Relaxed structures from a DFT study of W on Mo's site at the 1/2⟨111⟩ 71° mixed dislocation in Mo (Im-3m)

They can include metastable forms and reference structures, such as a clean host or a free molecule. Learned potentials proposed many of the starting structures, and made any amorphous part.

The defect in the dipole's cell (Mo608W), relaxed in PBEsol with the first 411 atoms held:
609
Lattice="37.2058 0 -0.4518 1.2365 31.0146 0.4354 0 0 8.1315" pbc="T T T"
Mo 25.064 1.937 -0.149
Mo 32.927 1.933 -0.083
Mo 28.993 4.07 -0.117
Mo 36.82 4.25 -0.085
Mo 21.181 4.267 -0.144
Mo 25.13 6.333 -0.12
Mo 32.86 6.316 -0.112
Mo 17.371 6.608 -0.111
Mo 28.992 8.49 -0.117
Mo 36.648 8.634 -0.127
Mo 21.357 8.67 -0.1
Mo 13.905 9.036 0.001
Mo 17.725 11.089 -0.047
Mo 14.124 13.567 0.037
Mo 17.855 15.637 0.018
Mo 10.41 11.468 0.111
Mo 10.399 15.875 0.106
Mo 6.924 9.01 0.228
Mo 6.688 13.537 0.182
Mo 22.271 30.952 0.219
Mo 3.434 6.584 0.337
Mo 3.089 11.046 0.273
Mo 30.23 30.675 0.32
Mo 3.693 2.279 0.429
Mo 7.634 4.643 0.438
Mo 38.205 30.953 0.424
Mo 7.77 0.3 0.521
Mo 15.705 0.194 0.643
Mo 11.747 2.535 0.604
Mo 19.779 2.158 0.719
Mo 15.888 4.507 0.737
Mo 11.963 6.821 0.708
Mo 27.685 1.873 0.775
Mo 35.569 2.031 0.842
Mo 31.592 4.093 0.797
Mo 23.794 4.17 0.767
Mo 27.705 6.286 0.785
Mo 35.445 6.386 0.794
Mo 19.969 6.503 0.786
Mo 31.546 8.502 0.784
Mo 23.896 8.584 0.795
Mo 16.336 8.886 0.841
Mo 20.198 10.967 0.831
Mo 16.582 13.432 0.902
Mo 5.072 28.987 0.946
Mo 9.275 9.206 1.041
Mo 12.848 11.391 0.952
Mo 9.16 13.642 1.036
Mo 12.898 15.846 0.98
Mo 16.654 17.957 0.961
Mo 9.136 18.08 1.014
Mo 5.331 20.204 1.024
Mo 12.914 20.298 0.997
Mo 16.745 22.435 0.993
Mo 9.094 22.517 1.004
Mo 5.196 24.632 0.994
Mo 12.935 24.733 1.003
Mo 16.847 26.849 1.021
Mo 9.049 26.926 0.991
Mo 12.955 29.146 1.013
Mo 5.542 11.198 1.137
Mo 5.418 15.718 1.07
Mo 20.862 28.861 1.069
Mo 24.936 30.825 1.146
Mo 6.079 6.699 1.244
Mo 1.978 8.735 1.219
Mo 2.253 4.361 1.279
Mo 32.871 30.719 1.268
Mo 2.436 0.066 1.365
Mo 6.379 2.417 1.367
Mo 36.948 28.74 1.36
Mo 10.411 0.344 1.469
Mo 10.405 4.759 1.465
Mo 18.37 0.067 1.57
Mo 22.428 2.039 1.639
Mo 14.434 2.425 1.569
Mo 30.302 1.872 1.702
Mo 26.396 4.1 1.68
Mo 34.199 4.157 1.712
Mo 18.549 4.379 1.656
Mo 30.28 6.28 1.691
Mo 22.553 6.41 1.687
Mo 14.726 6.717 1.691
Mo 26.442 8.519 1.693
Mo 34.1 8.553 1.686
Mo 18.83 8.77 1.719
Mo 22.694 10.862 1.719
Mo 15.277 11.234 1.798
Mo 19.039 13.299 1.776
Mo 19.135 17.845 1.843
Mo 11.562 9.219 1.891
Mo 11.65 13.653 1.893
Mo 7.902 15.827 1.942
Mo 15.384 15.757 1.855
Mo 11.649 18.09 1.903
Mo 15.437 20.244 1.889
Mo 7.852 20.278 1.916
Mo 19.283 22.349 1.888
Mo 3.993 22.384 1.915
Mo 11.648 22.529 1.905
Mo 7.78 24.703 1.9
Mo 15.511 24.686 1.909
Mo 3.821 26.769 1.873
Mo 19.46 26.752 1.932
Mo 11.648 26.949 1.905
Mo 7.714 29.086 1.871
Mo 15.577 29.082 1.937
Mo 7.973 11.368 1.982
Mo 4.231 13.387 2.03
Mo 4.138 17.908 1.959
Mo 23.527 28.731 1.992
Mo 0.83 6.478 2.149
Mo 4.482 8.855 2.097
Mo 0.609 10.919 2.105
Mo 27.591 30.718 2.084
Mo 1.02 2.149 2.216
Mo 4.919 4.491 2.198
Mo 8.834 6.815 2.218
Mo 35.532 30.827 2.206
Mo 5.109 0.192 2.293
Mo 9.07 2.532 2.331
Mo 13.05 0.301 2.416
Mo 17.114 2.289 2.507
Mo 13.177 4.653 2.495
Mo 25.064 1.937 2.562
Mo 32.927 1.933 2.628
Mo 28.993 4.07 2.593
Mo 36.82 4.25 2.625
Mo 21.181 4.267 2.567
Mo 25.13 6.333 2.59
Mo 32.86 6.316 2.599
Mo 17.371 6.608 2.6
Mo 28.992 8.49 2.594
Mo 36.648 8.634 2.584
Mo 21.357 8.67 2.61
Mo 13.905 9.036 2.712
Mo 17.725 11.089 2.663
Mo 14.124 13.567 2.748
Mo 17.855 15.637 2.729
Mo 2.414 28.87 2.735
Mo 10.41 11.467 2.822
Mo 10.399 15.875 2.816
Mo 6.629 18.014 2.839
Mo 14.158 18.044 2.789
Mo 17.947 20.157 2.78
Mo 10.383 20.311 2.812
Mo 6.541 22.465 2.813
Mo 14.199 22.5 2.805
Mo 18.088 24.609 2.811
Mo 10.36 24.739 2.807
Mo 6.441 26.862 2.786
Mo 14.244 26.919 2.819
Mo 10.339 29.147 2.796
Mo 6.924 9.01 2.939
Mo 6.688 13.537 2.893
Mo 18.212 28.98 2.86
Mo 22.271 30.952 2.93
Mo 3.434 6.584 3.047
Mo 3.089 11.046 2.983
Mo 30.23 30.675 3.031
Mo 3.693 2.279 3.139
Mo 7.634 4.643 3.148
Mo 38.205 30.953 3.135
Mo 7.77 0.3 3.232
Mo 11.747 2.535 3.315
Mo 15.705 0.194 3.353
Mo 19.779 2.158 3.43
Mo 15.888 4.507 3.448
Mo 11.963 6.821 3.419
Mo 27.685 1.873 3.485
Mo 31.592 4.093 3.508
Mo 23.794 4.17 3.477
Mo 27.705 6.286 3.495
Mo 35.445 6.386 3.505
Mo 19.969 6.503 3.497
Mo 31.546 8.502 3.495
Mo 23.896 8.584 3.505
Mo 20.198 10.967 3.542
Mo 35.569 2.031 3.553
Mo 16.336 8.886 3.552
Mo 16.582 13.432 3.612
Mo 12.848 11.391 3.662
Mo 9.16 13.642 3.746
Mo 12.898 15.846 3.691
Mo 16.654 17.957 3.672
Mo 9.136 18.08 3.725
Mo 5.331 20.204 3.735
Mo 12.914 20.298 3.707
Mo 16.745 22.435 3.704
Mo 9.094 22.517 3.714
Mo 5.196 24.632 3.704
Mo 12.935 24.733 3.714
Mo 16.847 26.849 3.732
Mo 9.049 26.926 3.701
Mo 5.072 28.987 3.657
Mo 12.955 29.146 3.724
Mo 9.274 9.205 3.752
Mo 5.542 11.198 3.848
Mo 5.418 15.718 3.78
Mo 20.862 28.861 3.78
Mo 1.978 8.735 3.929
Mo 24.936 30.825 3.857
Mo 2.253 4.361 3.99
Mo 6.079 6.699 3.954
Mo 32.871 30.719 3.978
Mo 2.436 0.066 4.075
Mo 6.379 2.417 4.078
Mo 36.948 28.74 4.071
Mo 10.411 0.344 4.179
Mo 10.405 4.759 4.176
Mo 18.37 0.067 4.28
Mo 22.428 2.039 4.349
Mo 14.434 2.425 4.279
Mo 30.302 1.872 4.413
Mo 26.396 4.1 4.39
Mo 34.199 4.157 4.423
Mo 18.549 4.379 4.367
Mo 30.28 6.28 4.402
Mo 22.553 6.41 4.398
Mo 14.726 6.717 4.402
Mo 26.442 8.519 4.404
Mo 34.1 8.553 4.396
Mo 18.83 8.77 4.429
Mo 22.694 10.862 4.429
Mo 15.277 11.234 4.509
Mo 19.039 13.299 4.487
Mo 11.562 9.219 4.602
Mo 11.65 13.653 4.603
Mo 15.384 15.757 4.565
Mo 19.135 17.845 4.553
Mo 11.649 18.09 4.613
Mo 15.437 20.244 4.6
Mo 7.852 20.278 4.627
Mo 19.283 22.349 4.599
Mo 3.993 22.384 4.626
Mo 11.648 22.529 4.616
Mo 7.78 24.703 4.61
Mo 15.511 24.686 4.619
Mo 3.821 26.769 4.584
Mo 19.46 26.752 4.642
Mo 11.648 26.949 4.616
Mo 7.714 29.086 4.581
Mo 15.577 29.082 4.647
Mo 7.973 11.368 4.693
Mo 4.231 13.387 4.741
Mo 7.902 15.827 4.653
Mo 4.138 17.908 4.669
Mo 23.527 28.731 4.703
Mo 4.482 8.855 4.808
Mo 0.609 10.919 4.816
Mo 27.591 30.718 4.794
Mo 1.02 2.149 4.926
Mo 4.919 4.491 4.909
Mo 0.83 6.478 4.86
Mo 8.834 6.815 4.928
Mo 35.532 30.827 4.917
Mo 5.109 0.192 5.004
Mo 9.07 2.532 5.041
Mo 13.05 0.301 5.126
Mo 17.114 2.289 5.218
Mo 13.177 4.653 5.205
Mo 25.064 1.937 5.272
Mo 32.927 1.933 5.338
Mo 28.993 4.07 5.304
Mo 36.82 4.25 5.336
Mo 21.181 4.267 5.277
Mo 25.13 6.333 5.301
Mo 32.86 6.316 5.309
Mo 17.371 6.608 5.31
Mo 28.992 8.49 5.304
Mo 36.648 8.634 5.294
Mo 21.357 8.67 5.321
Mo 13.905 9.036 5.422
Mo 17.725 11.089 5.374
Mo 17.855 15.637 5.439
Mo 2.414 28.87 5.445
Mo 10.41 11.467 5.532
Mo 14.124 13.567 5.459
Mo 10.399 15.875 5.527
Mo 14.158 18.044 5.5
Mo 17.947 20.157 5.49
Mo 10.383 20.311 5.522
Mo 6.541 22.465 5.524
Mo 14.199 22.5 5.516
Mo 18.088 24.609 5.522
Mo 10.36 24.739 5.518
Mo 6.441 26.862 5.497
Mo 14.244 26.919 5.529
Mo 10.339 29.147 5.507
Mo 6.924 9.01 5.649
Mo 6.688 13.537 5.603
Mo 6.629 18.014 5.55
Mo 18.212 28.98 5.57
Mo 22.271 30.952 5.64
Mo 3.089 11.046 5.694
Mo 30.23 30.675 5.741
Mo 3.693 2.279 5.85
Mo 3.434 6.584 5.758
Mo 38.205 30.953 5.845
Mo 7.77 0.3 5.942
Mo 7.634 4.642 5.859
Mo 11.747 2.535 6.025
Mo 15.705 0.194 6.064
Mo 19.779 2.158 6.14
Mo 11.963 6.821 6.129
Mo 27.685 1.873 6.196
Mo 31.592 4.093 6.218
Mo 23.794 4.17 6.188
Mo 15.888 4.507 6.158
Mo 27.705 6.286 6.206
Mo 35.445 6.386 6.215
Mo 19.969 6.503 6.207
Mo 31.546 8.502 6.205
Mo 23.896 8.584 6.216
Mo 35.569 2.031 6.263
Mo 16.336 8.886 6.262
Mo 20.198 10.967 6.252
Mo 16.582 13.432 6.323
Mo 12.848 11.39 6.373
Mo 12.898 15.846 6.401
Mo 16.654 17.957 6.382
Mo 9.136 18.08 6.435
Mo 5.331 20.204 6.445
Mo 12.914 20.298 6.418
Mo 16.745 22.435 6.415
Mo 9.094 22.517 6.425
Mo 5.196 24.632 6.415
Mo 12.935 24.733 6.424
Mo 16.847 26.849 6.442
Mo 9.049 26.926 6.412
Mo 5.072 28.987 6.367
Mo 12.955 29.146 6.434
Mo 9.274 9.206 6.463
Mo 9.16 13.642 6.457
Mo 5.418 15.718 6.491
Mo 20.862 28.861 6.49
Mo 1.978 8.735 6.64
Mo 5.542 11.198 6.558
Mo 24.936 30.826 6.567
Mo 2.253 4.361 6.7
Mo 6.079 6.699 6.665
Mo 32.871 30.719 6.689
Mo 2.436 0.066 6.786
Mo 6.379 2.417 6.789
Mo 36.948 28.74 6.781
Mo 10.411 0.344 6.89
Mo 10.405 4.758 6.887
Mo 18.37 0.067 6.991
Mo 14.434 2.425 6.99
Mo 30.302 1.872 7.124
Mo 22.428 2.039 7.06
Mo 26.396 4.1 7.101
Mo 34.199 4.157 7.134
Mo 18.549 4.379 7.078
Mo 30.28 6.28 7.113
Mo 22.553 6.41 7.109
Mo 14.726 6.717 7.113
Mo 26.442 8.519 7.115
Mo 34.1 8.553 7.107
Mo 18.83 8.77 7.14
Mo 22.694 10.862 7.14
Mo 15.277 11.234 7.22
Mo 19.039 13.299 7.198
Mo 11.562 9.219 7.313
Mo 11.65 13.653 7.314
Mo 15.384 15.757 7.276
Mo 19.135 17.845 7.264
Mo 11.649 18.09 7.324
Mo 15.437 20.244 7.311
Mo 7.852 20.278 7.338
Mo 19.283 22.349 7.31
Mo 3.993 22.384 7.337
Mo 11.648 22.529 7.327
Mo 7.78 24.703 7.321
Mo 15.511 24.686 7.33
Mo 3.821 26.769 7.295
Mo 11.648 26.949 7.327
Mo 7.714 29.086 7.292
Mo 7.973 11.368 7.404
Mo 7.902 15.827 7.364
Mo 4.138 17.908 7.38
Mo 19.46 26.752 7.353
Mo 23.527 28.731 7.413
Mo 15.577 29.082 7.358
Mo 4.482 8.855 7.519
Mo 0.609 10.919 7.527
Mo 4.231 13.387 7.452
Mo 27.591 30.718 7.504
Mo 1.02 2.149 7.637
Mo 4.919 4.491 7.62
Mo 0.83 6.478 7.571
Mo 8.834 6.815 7.639
Mo 35.532 30.827 7.627
Mo 5.109 0.192 7.715
Mo 13.05 0.301 7.837
Mo 9.07 2.532 7.752
Mo 17.114 2.289 7.929
Mo 13.177 4.653 7.916
Mo 14.158 18.044 8.211
Mo 17.947 20.157 8.201
Mo 10.383 20.311 8.233
Mo 6.541 22.465 8.235
Mo 14.199 22.5 8.227
Mo 18.088 24.609 8.233
Mo 10.36 24.739 8.229
Mo 6.441 26.862 8.208
Mo 14.244 26.919 8.24
Mo 2.414 28.87 8.156
Mo 10.339 29.147 8.218
Mo 6.629 18.014 8.261
Mo 18.212 28.98 8.281
Mo 36.503 13.11 -0.17
Mo 32.739 15.192 -0.154
Mo 32.788 10.741 -0.128
Mo 25.204 10.775 -0.101
Mo 28.991 12.929 -0.114
Mo 21.506 13.174 -0.055
Mo 25.256 15.262 -0.066
Mo 21.602 17.72 0.012
Mo 25.363 19.785 -0.009
Mo 21.81 22.249 0.07
Mo 25.914 24.302 0.097
Mo 22.092 26.64 0.132
Mo 2.95 15.581 0.2
Mo 26.207 28.594 0.22
Mo 30.236 26.26 0.323
Mo 34.262 28.602 0.421
Mo 34.563 24.32 0.545
Mo 35.222 15.3 0.719
Mo 35.104 19.82 0.654
Mo 31.366 21.812 0.747
Mo 27.727 10.72 0.792
Mo 35.31 10.814 0.765
Mo 31.505 12.938 0.774
Mo 23.987 13.062 0.827
Mo 27.742 15.171 0.809
Mo 31.481 17.376 0.753
Mo 27.793 19.629 0.837
Mo 20.32 15.509 0.894
Mo 24.059 17.586 0.887
Mo 24.304 22.133 0.948
Mo 20.442 20.052 0.958
Mo 1.458 22.284 1.022
Mo 20.672 24.515 1.002
Mo 1.183 26.657 0.961
Mo 1.665 17.776 1.082
Mo 28.676 24.199 1.081
Mo 24.752 26.512 1.051
Mo 1.771 13.242 1.159
Mo 28.894 28.483 1.184
Mo 33.008 26.376 1.351
Mo 37.554 19.973 1.517
Mo 37.208 24.435 1.452
Mo 37.691 15.437 1.589
Mo 33.954 17.481 1.608
Mo 33.718 22.009 1.561
Mo 30.257 10.707 1.687
Mo 26.482 12.975 1.71
Mo 34.012 13.004 1.66
Mo 30.241 15.144 1.683
Mo 30.232 19.551 1.68
Mo 22.785 15.382 1.77
Mo 26.517 17.452 1.751
Mo 22.915 19.93 1.836
Mo 26.735 21.983 1.789
Mo 23.269 24.411 1.9
Mo 27.463 26.366 2.005
Mo 31.571 28.487 2.168
Mo 31.809 24.203 2.281
Mo 35.723 26.528 2.301
Mo 36.16 22.164 2.403
Mo 36.503 13.11 2.54
Mo 36.411 17.631 2.47
Mo 32.671 19.651 2.519
Mo 32.788 10.741 2.583
Mo 25.204 10.775 2.61
Mo 28.992 12.929 2.596
Mo 32.739 15.192 2.556
Mo 25.256 15.262 2.644
Mo 28.991 17.364 2.608
Mo 29.079 21.8 2.61
Mo 21.506 13.174 2.656
Mo 21.602 17.72 2.723
Mo 25.363 19.785 2.701
Mo 2.827 20.1 2.846
Mo 21.81 22.249 2.781
Mo 25.914 24.302 2.808
Mo 2.605 24.541 2.802
Mo 22.092 26.64 2.843
Mo 2.95 15.581 2.911
Mo 26.207 28.594 2.93
Mo 30.236 26.26 3.033
Mo 34.262 28.602 3.132
Mo 34.563 24.32 3.256
Mo 35.222 15.3 3.429
Mo 35.1 19.82 3.363
Mo 27.727 10.72 3.502
Mo 35.31 10.814 3.475
Mo 31.504 12.938 3.485
Mo 23.987 13.062 3.538
Mo 27.742 15.173 3.519
Mo 31.482 17.375 3.463
Mo 27.79 19.629 3.546
Mo 31.367 21.814 3.458
Mo 20.321 15.509 3.605
Mo 24.059 17.586 3.597
Mo 20.442 20.052 3.668
Mo 24.304 22.133 3.658
Mo 1.458 22.284 3.733
Mo 20.672 24.515 3.713
Mo 1.183 26.657 3.672
Mo 1.665 17.776 3.793
Mo 28.675 24.197 3.791
Mo 24.752 26.512 3.762
Mo 1.771 13.242 3.869
Mo 28.894 28.483 3.895
Mo 33.008 26.377 4.061
Mo 37.552 19.973 4.227
Mo 37.208 24.435 4.163
Mo 37.691 15.437 4.299
Mo 33.954 17.481 4.317
Mo 33.719 22.009 4.271
Mo 30.257 10.707 4.397
Mo 26.483 12.975 4.42
Mo 34.012 13.004 4.37
Mo 30.241 15.144 4.393
Mo 30.231 19.551 4.386
Mo 22.785 15.382 4.481
Mo 26.516 17.452 4.462
Mo 22.914 19.93 4.546
Mo 26.736 21.983 4.498
Mo 23.269 24.411 4.61
Mo 27.464 26.366 4.715
Mo 31.572 28.487 4.879
Mo 31.808 24.205 4.99
Mo 35.723 26.528 5.012
Mo 36.16 22.163 5.113
Mo 36.411 17.631 5.18
Mo 32.668 19.65 5.228
Mo 32.788 10.741 5.293
Mo 25.204 10.775 5.32
Mo 28.991 12.929 5.307
Mo 36.503 13.11 5.251
Mo 32.739 15.191 5.267
Mo 28.991 17.366 5.318
Mo 29.08 21.799 5.321
Mo 21.506 13.174 5.366
Mo 25.256 15.262 5.354
Mo 21.602 17.72 5.433
Mo 25.359 19.785 5.41
Mo 21.81 22.249 5.491
Mo 25.914 24.302 5.518
Mo 2.605 24.541 5.513
Mo 2.95 15.581 5.621
Mo 2.827 20.1 5.557
Mo 22.092 26.64 5.553
Mo 26.207 28.594 5.641
Mo 30.236 26.261 5.743
Mo 34.262 28.602 5.842
Mo 34.562 24.32 5.966
Mo 35.223 15.3 6.14
Mo 35.1 19.82 6.073
Mo 27.727 10.72 6.213
Mo 35.31 10.814 6.186
Mo 31.505 12.938 6.195
Mo 23.987 13.062 6.248
Mo 27.742 15.172 6.229
Mo 31.483 17.373 6.173
Mo 31.37 21.816 6.167
Mo 20.32 15.509 6.315
Mo 24.058 17.586 6.308
Mo 27.784 19.629 6.256
Mo 20.442 20.052 6.378
Mo 24.303 22.133 6.368
Mo 1.458 22.284 6.443
Mo 20.672 24.515 6.423
Mo 1.183 26.657 6.382
Mo 1.665 17.776 6.503
Mo 28.678 24.198 6.499
Mo 24.753 26.512 6.472
Mo 1.771 13.242 6.58
Mo 28.894 28.483 6.605
Mo 33.007 26.376 6.772
Mo 37.553 19.972 6.937
Mo 37.208 24.435 6.873
Mo 37.691 15.437 7.01
Mo 33.956 17.48 7.028
Mo 33.721 22.009 6.982
Mo 30.257 10.707 7.108
Mo 26.483 12.975 7.131
Mo 34.012 13.004 7.081
Mo 30.241 15.143 7.104
W 30.231 19.553 7.098
Mo 22.785 15.381 7.191
Mo 26.514 17.45 7.172
Mo 26.733 21.983 7.208
Mo 22.915 19.929 7.257
Mo 23.269 24.411 7.321
Mo 27.464 26.365 7.425
Mo 31.571 28.487 7.589
Mo 31.806 24.205 7.703
Mo 35.722 26.528 7.722
Mo 36.16 22.163 7.824
Mo 36.412 17.631 7.891
Mo 32.678 19.65 7.941
Mo 28.989 17.363 8.028
Mo 29.076 21.803 8.033
Mo 2.605 24.541 8.223
Mo 2.827 20.099 8.267
